Relaxed point defects in K3BiTe3 (P213)

Each is one defect in a periodic cell, named by the atoms that it adds and removes. Nearby atoms may have rearranged, and its site needn't be the most stable one. Unless it was free, the lattice is the bulk crystal's, which may come from another functional.

One Te vacancy (Bi8K24Te23, charge +2), relaxed in r2SCAN+rVV10:
55
Lattice="10.2737 10.2737 0 10.2737 0 -10.2737 0 10.2737 -10.2737" pbc="T T T"
K 11.139 10.879 -19.737
K 17.297 18.691 -18.721
Te 16.601 15.399 -17.821
K 13.545 13.515 -17.247
Te 10.254 12.553 -16.632
K 19.789 16.147 -16.179
Bi 10.664 9.816 -15.777
Te 7.909 8.971 -15.417
Te 13.025 16.651 -15.448
Bi 15.796 15.826 -15.061
K 14.718 9.547 -14.727
K 14.666 19.803 -14.672
Te 15.382 13.069 -14.209
K 8.428 12.131 -13.55
K 18.701 12.184 -13.594
K 12.012 13.637 -13.642
Te 11.509 10.243 -13
Te 9.002 15.415 -12.593
Te 8.858 5.223 -12.416
K 12.138 6.931 -12.212
K 8.441 8.621 -12.129
K 12.107 17.291 -12.145
Te 5.147 7.948 -11.54
Te 15.452 8.052 -11.539
K 15.932 14.728 -11.122
K 5.895 14.604 -11.023
Bi 4.78 10.681 -10.692
Bi 15.02 10.78 -10.737
Te 17.944 11.56 -10.265
Te 12.604 14.247 -10.284
Te 7.552 11.465 -10.242
Te 12.163 4.076 -10.045
Bi 9.263 4.012 -9.845
Bi 9.837 15.024 -9.84
K 11 11.275 -9.508
Te 10.292 17.758 -9.02
K 3.395 6.908 -8.547
K 13.714 6.908 -8.508
K 6.973 8.421 -8.452
Te 14.13 10.298 -8.04
Te 3.976 10.25 -7.942
Te 6.516 5.098 -7.627
K 13.601 13.599 -7.007
K 6.879 1.702 -6.87
K 6.954 12.045 -6.892
Te 10.318 12.724 -6.299
K 9.582 5.734 -5.752
Bi 10.827 9.99 -5.473
Te 2.957 6.372 -5.159
Te 8.118 8.974 -5.234
Bi 5.701 5.524 -4.794
Te 5.148 2.821 -3.931
K 1.783 3.454 -3.281
Te 11.568 10.379 -2.71
K 8.595 8.524 -1.82

One Te vacancy (Bi8K24Te23, charge -2), loosely relaxed in r2SCAN+rVV10:
55
Lattice="10.2737 10.2737 0 10.2737 0 -10.2737 0 10.2737 -10.2737" pbc="T T T"
K 10.977 11.106 -19.719
K 17.251 18.696 -18.737
Te 16.666 15.388 -17.77
K 13.59 13.534 -17.271
Te 10.275 12.648 -16.572
K 19.78 16.2 -16.071
Bi 10.635 9.865 -15.794
Te 7.864 9.057 -15.427
Te 13.057 16.604 -15.438
Bi 15.837 15.778 -15.02
K 14.541 19.806 -14.731
K 14.632 9.522 -14.632
Te 15.423 13.027 -14.189
K 12.043 13.646 -13.643
K 8.392 12.154 -13.532
K 18.785 12.213 -13.524
Te 11.468 10.239 -13.007
Te 9.065 15.432 -12.655
Te 9.1 5.243 -12.569
K 12.159 6.886 -12.15
K 8.437 8.555 -12.105
K 12.101 17.278 -12.139
Te 5.124 7.885 -11.567
Te 15.444 7.78 -11.497
K 16.198 14.695 -11.085
K 5.99 14.549 -11.031
Bi 4.5 10.641 -10.805
Bi 15.006 10.565 -10.736
Te 12.852 3.937 -10.293
Te 7.526 11.434 -10.268
Te 17.715 11.565 -10.286
Te 12.68 14.228 -10.307
Bi 10.008 4.485 -9.827
Bi 9.891 14.961 -9.84
K 11 11.213 -9.427
Te 10.276 17.727 -8.999
K 3.381 6.895 -8.559
K 13.591 6.851 -8.528
K 6.968 8.428 -8.469
Te 14.088 10.218 -7.993
Te 3.881 10.25 -7.972
Te 6.392 5.117 -7.583
K 13.571 13.573 -7
K 6.864 1.763 -6.917
K 6.952 11.981 -6.905
Te 10.255 12.855 -6.43
K 9.559 5.901 -5.981
Bi 10.485 10.085 -5.274
Te 2.812 6.391 -5.185
Te 7.715 8.825 -5.12
Bi 5.623 5.639 -4.818
Te 5.128 2.823 -3.947
K 1.757 3.403 -3.372
Te 11.738 10.363 -2.465
K 8.55 8.574 -1.785

One Te vacancy (Bi8K24Te23, charge +1, atomic moments summing to 0.6 μB), loosely relaxed in r2SCAN+rVV10:
55
Lattice="10.2737 10.2737 0 10.2737 0 -10.2737 0 10.2737 -10.2737" pbc="T T T"
K 11.103 10.953 -19.779
K 17.278 18.723 -18.733
Te 16.651 15.407 -17.798
K 13.561 13.523 -17.252
Te 10.266 12.56 -16.643
K 19.804 16.153 -16.161
Bi 10.657 9.815 -15.795
Te 7.895 8.995 -15.432
Te 13.023 16.625 -15.433
Bi 15.808 15.817 -15.047
K 14.703 9.508 -14.676
K 14.667 19.793 -14.667
Te 15.385 13.068 -14.205
K 8.418 12.145 -13.563
K 18.705 12.187 -13.57
K 12.021 13.646 -13.636
Te 11.487 10.259 -13.026
Te 9.011 15.437 -12.603
Te 8.973 5.209 -12.531
K 12.125 6.951 -12.195
K 8.436 8.58 -12.148
K 12.095 17.308 -12.146
Te 5.136 7.936 -11.524
Te 15.424 7.909 -11.512
K 16.046 14.701 -11.069
K 5.849 14.6 -11.013
Bi 4.775 10.682 -10.684
Bi 14.967 10.657 -10.702
Te 17.753 11.602 -10.284
Te 12.609 14.284 -10.281
Te 12.491 4.093 -10.152
Te 7.556 11.447 -10.245
Bi 9.586 4.029 -9.959
Bi 9.84 15.067 -9.847
K 11.046 11.293 -9.533
Te 10.287 17.811 -9.037
K 3.382 6.907 -8.518
K 13.746 6.898 -8.482
K 6.964 8.394 -8.446
Te 14.088 10.256 -7.955
Te 3.957 10.251 -7.933
Te 6.433 5.124 -7.492
K 13.596 13.594 -6.996
K 6.869 1.729 -6.893
K 6.949 12.037 -6.891
Te 10.306 12.719 -6.32
K 9.538 5.72 -5.816
Bi 10.831 9.993 -5.491
Te 2.826 6.37 -5.157
Te 8.119 8.98 -5.24
Bi 5.581 5.548 -4.726
Te 5.123 2.799 -3.908
K 1.773 3.452 -3.305
Te 11.552 10.372 -2.718
K 8.523 8.561 -1.8

One Te vacancy (Bi8K24Te23, charge -1, atomic moments summing to 0.5 μB), loosely relaxed in r2SCAN+rVV10:
55
Lattice="10.2737 10.2737 0 10.2737 0 -10.2737 0 10.2737 -10.2737" pbc="T T T"
K 11.054 11.027 -19.758
K 17.252 18.715 -18.74
Te 16.642 15.4 -17.781
K 13.577 13.532 -17.269
Te 10.269 12.616 -16.606
K 19.756 16.178 -16.07
Bi 10.631 9.849 -15.798
Te 7.866 9.024 -15.434
Te 13.051 16.581 -15.432
Bi 15.829 15.789 -15.026
K 14.586 19.795 -14.704
K 14.696 9.524 -14.609
Te 15.415 13.044 -14.185
K 12.033 13.637 -13.651
K 8.392 12.157 -13.558
K 18.788 12.203 -13.561
Te 11.479 10.237 -13.03
Te 9.07 5.231 -12.589
Te 9.06 15.423 -12.623
K 12.102 17.293 -12.153
K 12.144 6.904 -12.129
K 8.422 8.549 -12.124
Te 15.441 7.815 -11.489
Te 5.113 7.916 -11.521
K 16.168 14.71 -11.081
K 5.94 14.601 -11.038
Bi 15.026 10.601 -10.701
Bi 4.646 10.677 -10.709
Te 12.766 3.971 -10.257
Te 7.518 11.452 -10.259
Te 17.778 11.652 -10.285
Te 12.665 14.268 -10.316
Bi 9.841 4.195 -9.905
Bi 9.887 14.998 -9.837
K 11.066 11.232 -9.506
Te 10.277 17.756 -9.014
K 3.373 6.9 -8.515
K 13.647 6.867 -8.509
K 6.989 8.388 -8.466
Te 14.104 10.237 -7.956
Te 3.93 10.242 -7.922
Te 6.365 5.127 -7.51
K 13.575 13.597 -7.008
K 6.851 1.76 -6.918
K 6.943 12.011 -6.892
Te 10.263 12.834 -6.444
K 9.523 5.831 -5.959
Bi 10.571 10.067 -5.39
Te 2.787 6.382 -5.15
Te 7.826 8.902 -5.17
Bi 5.565 5.605 -4.748
Te 5.111 2.826 -3.931
K 1.744 3.426 -3.341
Te 11.662 10.353 -2.602
K 8.524 8.571 -1.786

One Bi vacancy (Bi7K24Te24, charge -3), relaxed in r2SCAN+rVV10:
55
Lattice="10.2737 10.2737 0 10.2737 0 -10.2737 0 10.2737 -10.2737" pbc="T T T"
K 11.051 11.057 -19.78
K 17.22 18.715 -18.769
Te 16.925 15.353 -18.255
K 13.851 13.845 -16.972
Te 10.374 12.654 -16.627
K 19.574 16.033 -16.121
Bi 10.7 9.879 -15.813
Te 12.56 16.946 -15.462
Te 7.951 9.075 -15.437
K 14.649 9.401 -14.769
K 14.7 19.586 -14.784
Te 15.36 12.556 -13.875
K 18.723 12.046 -13.597
K 12.09 13.72 -13.584
K 8.442 12.149 -13.543
Te 11.442 10.27 -13.033
Te 9.096 5.105 -12.603
Te 8.927 15.415 -12.519
K 12.151 6.999 -12.098
K 12.054 17.225 -12.098
K 8.497 8.491 -12.049
Te 15.431 8.016 -11.655
Te 5.116 7.959 -11.468
K 5.793 14.682 -11.158
K 16.048 14.71 -11.24
Bi 15.114 10.879 -11.016
Bi 4.752 10.71 -10.669
Te 7.52 11.476 -10.257
Te 17.859 11.603 -10.267
Te 12.647 3.939 -10.169
Te 12.534 14.262 -10.227
Bi 9.863 4.734 -9.841
Bi 9.54 15.08 -9.655
K 11.102 11.12 -9.455
Te 10.275 7.514 -9.095
Te 10.265 17.841 -8.97
K 3.33 6.907 -8.509
K 13.719 6.951 -8.458
K 7.008 8.45 -8.385
Te 14.248 10.305 -8.037
Te 3.919 10.358 -7.901
Te 6.308 5.132 -7.544
K 13.514 13.508 -7.034
K 6.902 1.76 -6.936
K 6.953 12.083 -6.818
Te 10.309 12.523 -6.303
K 9.404 5.772 -5.887
Bi 10.878 9.529 -5.455
Te 2.74 6.295 -5.135
Te 8.018 8.882 -5.096
Bi 5.536 5.545 -4.758
Te 5.133 2.754 -3.976
K 1.763 3.33 -3.363
Te 11.588 10.267 -2.703
K 8.545 8.531 -1.72

One Bi vacancy (Bi7K24Te24, charge -2, atomic moments summing to 0.5 μB), loosely relaxed in r2SCAN+rVV10:
55
Lattice="10.2737 10.2737 0 10.2737 0 -10.2737 0 10.2737 -10.2737" pbc="T T T"
K 11.053 11.066 -19.77
K 17.239 18.705 -18.75
Te 17.02 15.284 -18.23
K 13.823 13.79 -17.007
Te 10.366 12.673 -16.625
K 19.654 16.097 -16.103
Bi 10.705 9.896 -15.82
Te 12.596 17.044 -15.536
Te 7.96 9.077 -15.438
K 14.624 9.4 -14.738
K 14.72 19.675 -14.744
Te 15.321 12.598 -13.837
K 18.704 12.07 -13.578
K 12.035 13.694 -13.586
K 8.427 12.141 -13.54
Te 11.447 10.268 -13.039
Te 9.101 5.108 -12.602
Te 8.941 15.44 -12.58
K 12.145 6.994 -12.106
K 12.075 17.237 -12.124
K 8.495 8.494 -12.044
Te 15.443 7.97 -11.625
Te 5.114 7.963 -11.47
K 5.813 14.668 -11.169
K 16.094 14.721 -11.189
Bi 15.136 10.833 -10.997
Bi 4.734 10.71 -10.652
Te 17.867 11.582 -10.259
Te 12.666 3.939 -10.176
Te 7.497 11.491 -10.243
Te 12.493 14.252 -10.22
Bi 9.875 4.711 -9.842
Bi 9.578 15.124 -9.732
K 11.081 11.071 -9.493
Te 10.266 7.486 -9.077
Te 10.28 17.861 -9
K 3.338 6.915 -8.507
K 13.704 6.963 -8.536
K 7 8.442 -8.388
Te 14.247 10.313 -8.072
Te 3.908 10.345 -7.883
Te 6.305 5.132 -7.546
K 13.524 13.511 -7.029
K 6.916 1.767 -6.934
K 6.924 12.004 -6.791
Te 10.314 12.449 -6.319
K 9.4 5.782 -5.903
Bi 10.816 9.538 -5.403
Te 2.731 6.294 -5.141
Te 7.968 8.884 -5.07
Bi 5.525 5.54 -4.765
Te 5.127 2.753 -3.98
K 1.77 3.336 -3.352
Te 11.561 10.279 -2.682
K 8.545 8.543 -1.706

One interstitial Te atom (Bi8K24Te25, charge -2), relaxed in r2SCAN+rVV10:
57
Lattice="10.2737 10.2737 0 10.2737 0 -10.2737 0 10.2737 -10.2737" pbc="T T T"
K 10.986 11.185 -19.79
K 17.291 18.597 -18.693
Te 16.554 15.421 -17.306
K 13.562 13.501 -17.225
Te 10.236 12.639 -16.672
K 19.869 16.083 -16.359
Bi 10.653 9.845 -15.931
Te 7.91 9.014 -15.409
Te 12.893 16.643 -15.447
K 14.719 19.786 -14.689
K 14.617 9.43 -14.571
Bi 15.556 15.766 -14.636
Te 15.283 12.906 -14.091
K 11.935 13.661 -13.669
K 8.391 12.146 -13.495
K 18.658 12.1 -13.541
Te 11.435 10.28 -13.1
Te 8.866 15.547 -13.056
Te 9.077 5.139 -12.677
K 12.217 17.45 -12.3
K 12.128 7.026 -12.152
K 8.464 8.522 -12.055
Te 5.141 7.708 -11.518
Te 15.395 7.943 -11.466
K 5.959 14.731 -11.104
K 16.27 14.62 -11.018
Bi 4.314 10.336 -10.571
Bi 14.935 10.769 -10.623
Bi 10.434 15.522 -10.444
Te 12.651 3.975 -10.263
Te 6.965 11.415 -10.29
Te 13.015 13.892 -10.347
Te 17.735 11.526 -10.229
Bi 9.869 4.777 -9.899
K 10.844 11.228 -9.542
Te 10.288 7.553 -9.115
Te 8.623 14.076 -8.988
Te 10.434 18.161 -8.909
K 3.403 6.757 -8.51
K 13.668 6.883 -8.494
K 6.952 8.417 -8.393
Te 14.139 10.217 -7.878
Te 3.819 10.121 -7.699
Te 6.421 5.1 -7.523
K 13.54 13.512 -6.979
K 6.88 1.726 -6.886
K 6.845 11.95 -6.797
Te 10.279 12.379 -6.265
K 9.535 5.904 -6.048
Bi 10.701 9.693 -5.366
Te 2.824 6.307 -5.124
Te 7.876 8.985 -5.061
Bi 5.66 5.521 -4.735
Te 5.125 2.773 -3.951
K 1.775 3.399 -3.376
Te 11.556 10.359 -2.66
K 8.513 8.538 -1.691

One interstitial Te atom (Bi8K24Te25, charge -1, atomic moments summing to 0.6 μB), loosely relaxed in r2SCAN+rVV10:
57
Lattice="10.2737 10.2737 0 10.2737 0 -10.2737 0 10.2737 -10.2737" pbc="T T T"
K 10.864 11.199 -19.693
K 17.302 18.687 -18.672
Te 16.603 15.445 -17.602
K 13.576 13.567 -17.207
Te 10.257 12.691 -16.582
K 19.844 16.135 -16.264
Bi 10.685 9.896 -15.841
Te 7.928 9.041 -15.396
Te 13.018 16.669 -15.417
Bi 15.759 15.873 -14.889
K 14.766 19.858 -14.552
K 14.665 9.517 -14.523
Te 15.386 13.065 -14.141
K 12.034 13.701 -13.616
K 18.688 12.108 -13.523
K 8.506 12.279 -13.452
Te 11.491 10.304 -13.038
Te 9.061 15.649 -12.891
Te 9.11 5.09 -12.658
K 12.099 17.293 -12.202
K 12.152 7.013 -12.114
K 8.53 8.377 -12.124
Te 5.035 7.656 -11.457
Te 15.417 7.976 -11.452
K 5.829 14.798 -11.143
K 16.214 14.625 -11.033
Te 6.681 10.974 -10.879
Bi 14.963 10.747 -10.587
Bi 3.89 10.165 -10.541
Te 12.867 14.086 -10.286
Te 12.646 3.961 -10.225
Te 17.726 11.571 -10.214
Bi 10.151 15.298 -10.143
Bi 9.871 4.78 -9.872
Te 8.312 13.012 -9.696
K 11.137 11.056 -9.469
Te 10.285 7.553 -9.094
Te 10.399 18.078 -8.927
K 13.671 6.914 -8.478
K 3.361 6.796 -8.429
K 6.933 8.443 -8.412
Te 14.203 10.251 -7.829
Te 3.873 10.187 -7.637
Te 6.416 5.135 -7.532
K 13.606 13.573 -6.966
K 6.914 1.772 -6.845
K 6.915 12.031 -6.805
Te 10.364 12.616 -6.213
K 9.566 5.936 -5.988
Bi 10.7 9.864 -5.474
Te 2.784 6.33 -5.088
Te 7.93 9.042 -5.097
Bi 5.605 5.605 -4.777
Te 5.195 2.878 -3.928
K 1.839 3.384 -3.319
Te 11.535 10.31 -2.715
K 8.528 8.603 -1.68

One interstitial K atom (Bi8K25Te24, charge +1), loosely relaxed in r2SCAN+rVV10:
57
Lattice="10.2737 10.2737 0 10.2737 0 -10.2737 0 10.2737 -10.2737" pbc="T T T"
K 10.916 11 -19.761
K 17.233 18.697 -18.668
Te 16.671 15.402 -17.771
K 13.328 13.526 -17.027
Te 10.142 12.606 -16.611
K 19.799 16.137 -16.132
Bi 10.591 9.853 -15.808
Te 7.859 8.98 -15.354
Te 13.077 16.595 -15.376
Bi 15.836 15.78 -14.99
K 14.61 9.491 -14.723
K 14.642 19.777 -14.715
Te 15.412 13.007 -14.221
K 8.422 12.167 -13.563
K 12.078 13.627 -13.598
K 18.715 12.106 -13.493
Te 11.507 10.28 -13.088
Te 8.959 5.162 -12.684
Te 9.272 15.469 -12.707
K 12.058 6.979 -12.122
K 12.206 17.259 -12.07
K 8.585 8.514 -12.043
Te 5.306 7.595 -11.504
Te 15.352 8.001 -11.522
K 6.25 15.144 -11.421
K 16.101 14.485 -11.018
Bi 4.783 10.288 -10.904
Bi 14.972 10.727 -10.633
Te 7.473 11.422 -10.34
Te 12.254 3.988 -10.172
Te 17.735 11.51 -10.184
Te 12.637 14.162 -10.221
Bi 9.54 4.866 -9.854
Bi 9.887 14.987 -9.892
K 10.974 11.042 -9.524
K 4.851 13.21 -9.423
Te 10.226 7.563 -9.033
Te 10.278 17.716 -9.012
K 3.368 6.829 -8.496
K 13.587 6.912 -8.505
K 6.965 8.385 -8.361
Te 3.87 10.223 -8.083
Te 14.104 10.253 -7.909
Te 6.327 5.079 -7.491
K 13.526 13.538 -6.916
K 6.799 1.721 -6.813
K 6.97 11.938 -6.835
Te 10.259 12.606 -6.333
K 9.531 5.867 -5.916
Bi 10.661 9.847 -5.515
Te 2.746 6.331 -5.144
Te 7.917 8.98 -5.057
Bi 5.513 5.578 -4.769
Te 5.094 2.857 -3.78
K 1.705 3.42 -3.32
Te 11.545 10.282 -2.764
K 8.539 8.532 -1.71

One interstitial Bi atom (Bi9K24Te24, charge +3), relaxed in r2SCAN+rVV10:
57
Lattice="10.2737 10.2737 0 10.2737 0 -10.2737 0 10.2737 -10.2737" pbc="T T T"
K 11.005 11.105 -19.787
K 17.293 19.18 -18.269
Te 16.572 15.508 -17.749
K 13.496 13.57 -17.25
Te 10.253 12.573 -16.556
K 19.718 16.179 -15.967
Bi 10.663 9.832 -15.692
Te 12.97 16.68 -15.411
Te 7.933 9 -15.115
K 14.65 9.587 -14.818
Bi 15.702 15.989 -14.845
K 14.647 19.848 -14.709
Te 15.389 13.207 -14.169
K 12.015 13.64 -13.673
K 18.692 12.26 -13.638
K 8.355 12.056 -13.516
Te 11.636 10.293 -12.999
Te 9.009 5.195 -12.571
Te 8.86 15.294 -12.377
K 12.109 6.969 -12.079
K 12.055 17.267 -12.119
K 8.587 8.508 -11.854
Te 5.151 7.79 -11.595
Te 15.565 7.912 -11.591
K 5.375 14.059 -11.16
K 16.226 14.683 -10.989
Bi 4.804 10.54 -10.779
Bi 15.05 10.735 -10.676
Te 17.786 11.548 -10.274
Te 12.732 14.111 -10.314
Te 12.466 3.924 -10.225
Te 7.541 11.48 -10.203
Bi 7.393 16.575 -10.116
Bi 9.735 4.754 -9.805
K 11.062 10.792 -9.581
Bi 10.04 14.42 -9.537
Te 10.037 17.489 -9.004
Te 10.277 7.468 -8.925
K 3.368 6.863 -8.531
K 13.618 6.894 -8.512
K 6.986 8.424 -8.432
Te 3.845 10.235 -8.078
Te 14.162 10.285 -7.983
Te 6.31 5.202 -7.528
K 13.537 13.577 -6.995
K 6.902 1.932 -6.886
K 6.812 12.08 -6.917
Te 10.2 12.79 -6.584
K 9.428 5.855 -5.871
Bi 10.628 9.937 -5.716
Te 7.911 9.119 -5.204
Te 2.761 6.434 -5.137
Bi 5.505 5.558 -4.77
Te 5.071 2.771 -4.064
K 1.718 3.469 -3.403
Te 11.535 10.37 -2.993
K 8.672 8.811 -1.98

One interstitial Bi atom (Bi9K24Te24, charge +2, atomic moments summing to 0.7 μB), loosely relaxed in r2SCAN+rVV10:
57
Lattice="10.2737 10.2737 0 10.2737 0 -10.2737 0 10.2737 -10.2737" pbc="T T T"
K 11.001 11.034 -19.806
K 17.356 19.134 -18.288
Te 16.565 15.545 -17.754
K 13.497 13.581 -17.268
Te 10.234 12.617 -16.605
K 19.689 16.166 -15.942
Bi 10.655 9.875 -15.725
Te 12.931 16.655 -15.398
Te 7.932 9.055 -15.13
Bi 15.678 15.943 -14.882
K 14.63 9.562 -14.79
K 14.634 19.822 -14.671
Te 15.381 13.152 -14.197
K 12.012 13.657 -13.693
K 18.687 12.244 -13.633
K 8.392 12.153 -13.523
Te 11.585 10.311 -13.017
Te 8.996 5.168 -12.552
Te 8.994 15.444 -12.456
K 12.025 6.958 -12.12
K 12.068 17.287 -12.07
K 8.566 8.508 -11.871
Te 15.365 7.806 -11.66
Te 5.146 7.843 -11.553
K 5.422 14.119 -11.11
K 16.22 14.665 -11
Bi 4.765 10.574 -10.73
Bi 15.041 10.638 -10.709
Te 12.8 14.119 -10.368
Te 17.766 11.507 -10.285
Te 12.459 3.901 -10.247
Te 7.518 11.478 -10.229
Bi 7.413 16.686 -10.174
Bi 9.741 4.738 -9.779
Bi 10.091 14.535 -9.657
K 11.052 10.854 -9.542
Te 10.262 7.462 -8.932
Te 10.244 17.418 -8.871
K 3.432 6.86 -8.529
K 13.597 6.879 -8.522
K 6.962 8.411 -8.447
Te 3.824 10.25 -8.017
Te 14.18 10.262 -7.986
Te 6.354 5.163 -7.51
K 13.561 13.59 -7.026
K 6.893 1.876 -6.882
K 6.829 12.107 -6.931
Te 10.239 12.777 -6.496
K 9.435 5.877 -5.816
Bi 10.638 9.948 -5.653
Te 2.759 6.383 -5.158
Te 7.904 9.109 -5.218
Bi 5.506 5.55 -4.756
Te 5.07 2.771 -4.031
K 1.713 3.446 -3.409
Te 11.52 10.36 -2.909
K 8.597 8.795 -1.985

Te in place of one K atom (Bi8K23Te25, charge +1), relaxed in r2SCAN+rVV10:
56
Lattice="10.2737 10.2737 0 10.2737 0 -10.2737 0 10.2737 -10.2737" pbc="T T T"
K 11.004 11.061 -19.843
K 17.243 18.696 -18.6
Te 16.586 15.397 -17.723
K 13.55 13.503 -17.285
Te 10.262 12.515 -16.601
K 19.82 16.049 -16.212
Bi 10.69 9.775 -15.854
Te 13.025 16.609 -15.383
Te 7.973 8.92 -15.16
Bi 15.789 15.761 -14.97
K 14.692 9.459 -14.712
K 14.654 19.816 -14.714
Te 15.313 12.991 -14.146
K 11.969 13.627 -13.634
K 18.633 11.924 -13.507
K 8.39 12.062 -13.376
Te 11.473 10.148 -13.053
Te 8.934 4.913 -12.805
Te 9.039 15.444 -12.638
K 12.077 6.881 -12.256
Te 8.801 8.67 -12.164
K 12.18 17.261 -12.095
Te 5.912 8.059 -11.706
Te 15.374 7.965 -11.502
K 5.771 14.837 -11.062
K 16.115 14.607 -11.05
Bi 5.024 10.819 -10.8
Bi 14.996 10.702 -10.632
Te 12.599 14.225 -10.277
Te 12.447 4.012 -10.218
Te 17.738 11.521 -10.17
Bi 9.657 4.774 -10.075
Te 7.51 11.96 -10.014
Bi 9.812 15.018 -9.882
Te 10.019 7.748 -9.589
K 10.987 11.138 -9.504
Te 10.284 17.778 -9.003
K 3.381 6.851 -8.494
K 13.504 6.957 -8.532
K 6.986 8.545 -8.372
Te 3.923 10.228 -8.177
Te 14.139 10.262 -7.885
Te 6.403 5.154 -7.521
K 13.55 13.543 -6.98
K 6.876 1.783 -6.818
K 6.861 12.032 -6.717
Te 10.262 12.57 -6.307
K 9.542 5.789 -5.92
Bi 10.724 9.832 -5.501
Te 2.823 6.331 -5.178
Te 7.988 8.906 -5.098
Bi 5.592 5.547 -4.752
Te 5.135 2.801 -3.885
K 1.757 3.324 -3.354
Te 11.568 10.242 -2.749
K 8.509 8.501 -1.695

Te in place of one K atom (Bi8K23Te25, charge +3), relaxed in r2SCAN+rVV10:
56
Lattice="10.2737 10.2737 0 10.2737 0 -10.2737 0 10.2737 -10.2737" pbc="T T T"
K 10.998 11.015 -19.835
K 17.274 18.698 -18.646
Te 16.582 15.375 -17.857
K 13.521 13.511 -17.306
Te 10.345 12.293 -16.564
K 19.789 16.034 -16.268
Bi 10.602 9.581 -15.705
Te 12.993 16.56 -15.424
Bi 15.759 15.726 -15.089
Te 7.834 8.836 -14.995
K 14.563 19.782 -14.806
K 14.731 9.505 -14.708
Te 15.379 12.968 -14.244
K 8.405 12.247 -13.657
K 12.014 13.562 -13.573
K 18.691 12.165 -13.542
Te 11.129 10.035 -12.829
Te 8.856 5.544 -12.731
Te 9.051 15.455 -12.537
K 12.245 6.9 -12.132
K 12.172 17.284 -12.121
Te 8.557 8.533 -12.013
Te 5.589 7.821 -11.715
Te 15.463 8.031 -11.522
K 5.865 14.777 -11.052
Bi 4.881 10.601 -11.014
K 16.02 14.565 -11.044
Bi 15.097 10.766 -10.663
Te 7.755 11.11 -10.53
Te 12.258 3.998 -10.183
Te 17.845 11.639 -10.215
Te 12.642 14.285 -10.239
Bi 9.54 4.851 -9.94
Bi 9.883 15.079 -9.793
Te 10.019 7.732 -9.431
K 11.193 11.198 -9.361
Te 10.312 17.838 -8.95
K 3.405 6.908 -8.478
K 13.552 6.965 -8.532
K 6.896 8.413 -8.3
Te 3.985 10.345 -8.313
Te 14.272 10.293 -7.919
Te 6.416 5.119 -7.467
K 6.968 12.006 -6.992
K 6.903 1.783 -6.854
K 13.59 13.593 -6.944
Te 10.285 12.645 -6.277
K 9.514 5.825 -5.811
Bi 10.738 9.891 -5.477
Te 2.819 6.408 -5.143
Te 8.013 9.007 -5.074
Bi 5.584 5.591 -4.708
Te 5.115 2.838 -3.847
K 1.773 3.42 -3.354
Te 11.609 10.319 -2.728
K 8.576 8.574 -1.697

Te in place of one K atom (Bi8K23Te25, charge -1), relaxed in r2SCAN+rVV10:
56
Lattice="10.2737 10.2737 0 10.2737 0 -10.2737 0 10.2737 -10.2737" pbc="T T T"
K 11.041 10.943 -19.846
K 17.293 18.68 -18.686
Te 16.733 15.382 -17.804
K 13.615 13.66 -17.213
Te 10.294 12.785 -16.718
K 19.838 16.205 -16.178
Bi 10.806 10.022 -15.904
Te 8.118 9.075 -15.463
Te 13.24 16.71 -15.344
Bi 15.994 15.839 -14.934
K 14.752 19.874 -14.764
K 14.726 9.52 -14.676
Te 15.441 13.089 -14.094
K 12.065 13.752 -13.702
K 18.705 12.041 -13.562
K 8.423 11.823 -13.353
Te 11.696 10.446 -13.163
Te 9.023 15.308 -12.657
Te 9.18 5.001 -12.539
K 12.034 17.202 -12.152
K 11.876 7.183 -12.133
Te 7.037 7.048 -12.012
Te 15.351 7.897 -11.557
Te 4.639 8.629 -11.467
K 5.924 14.806 -11.062
K 16.079 14.397 -10.872
Bi 15.036 10.654 -10.728
Te 12.691 3.829 -10.332
Bi 4.707 11.324 -10.345
Te 17.812 11.411 -10.258
Te 12.577 14.19 -10.271
Te 7.552 11.794 -10.043
Bi 9.789 14.956 -9.86
Bi 9.952 4.68 -9.727
K 11 10.95 -9.618
Te 10.276 17.736 -9.112
Te 10.445 7.388 -8.865
K 7.124 8.466 -8.773
K 13.777 6.843 -8.5
K 3.38 6.972 -8.498
Te 14.181 10.267 -7.978
Te 3.869 10.347 -7.738
Te 6.364 5.212 -7.516
K 13.579 13.574 -7.004
K 6.967 1.802 -6.883
K 6.872 12.055 -6.745
Te 10.261 12.676 -6.398
K 9.531 5.894 -5.816
Bi 10.612 9.882 -5.676
Te 7.872 8.993 -5.252
Te 2.79 6.345 -5.105
Bi 5.571 5.573 -4.746
Te 5.21 2.806 -3.913
K 1.839 3.317 -3.424
Te 11.461 10.208 -2.941
K 8.472 8.43 -1.851

Te in place of one K atom (Bi8K23Te25, charge -3), relaxed in r2SCAN+rVV10:
56
Lattice="10.2737 10.2737 0 10.2737 0 -10.2737 0 10.2737 -10.2737" pbc="T T T"
Te 10.332 10.946 -19.886
K 17.27 18.796 -18.777
Te 16.689 15.473 -17.78
K 13.607 13.541 -17.202
Bi 10.665 10.231 -16.413
Te 10.246 13.096 -16.433
K 19.801 16.181 -15.983
Te 8.028 9.143 -15.532
Te 13.136 16.614 -15.338
Bi 15.897 15.845 -15.015
K 14.805 19.765 -14.651
K 14.743 9.476 -14.576
Te 15.539 13.108 -14.163
K 12.168 13.652 -13.564
K 18.832 12.008 -13.496
K 8.47 12.098 -13.536
Te 11.514 10.235 -13.435
Te 9.147 15.422 -12.631
Te 9.227 4.842 -12.315
K 8.553 8.368 -12.051
K 12.111 17.35 -12.071
K 12.042 6.966 -11.963
Te 15.353 7.854 -11.467
Te 5.096 7.985 -11.436
K 6.038 14.76 -11.093
K 16.246 14.761 -11.017
Bi 14.433 10.537 -10.636
Bi 4.397 10.737 -10.493
Te 17.16 11.436 -10.433
Te 7.215 11.562 -10.3
Te 12.748 14.196 -10.251
Te 13.043 3.919 -10.247
Bi 9.926 14.849 -9.841
K 10.862 11.14 -9.735
Bi 10.226 3.608 -9.634
Te 10.254 17.577 -8.996
Te 10.326 7.835 -8.936
K 3.363 6.913 -8.437
K 13.592 6.927 -8.44
K 7.017 8.479 -8.442
Te 3.943 10.216 -7.671
Te 14.092 10.262 -7.737
Te 6.36 5.184 -7.496
K 6.999 1.802 -7.046
K 6.908 12.074 -6.886
K 13.572 13.55 -6.95
Te 10.231 12.779 -6.514
K 9.532 6.118 -6
Bi 10.656 9.884 -6.027
Te 7.914 9.087 -5.14
Te 2.793 6.31 -5.047
Bi 5.576 5.564 -4.731
Te 5.224 2.79 -3.966
K 1.846 3.277 -3.301
Te 11.599 10.167 -3.227
K 8.599 8.617 -1.707
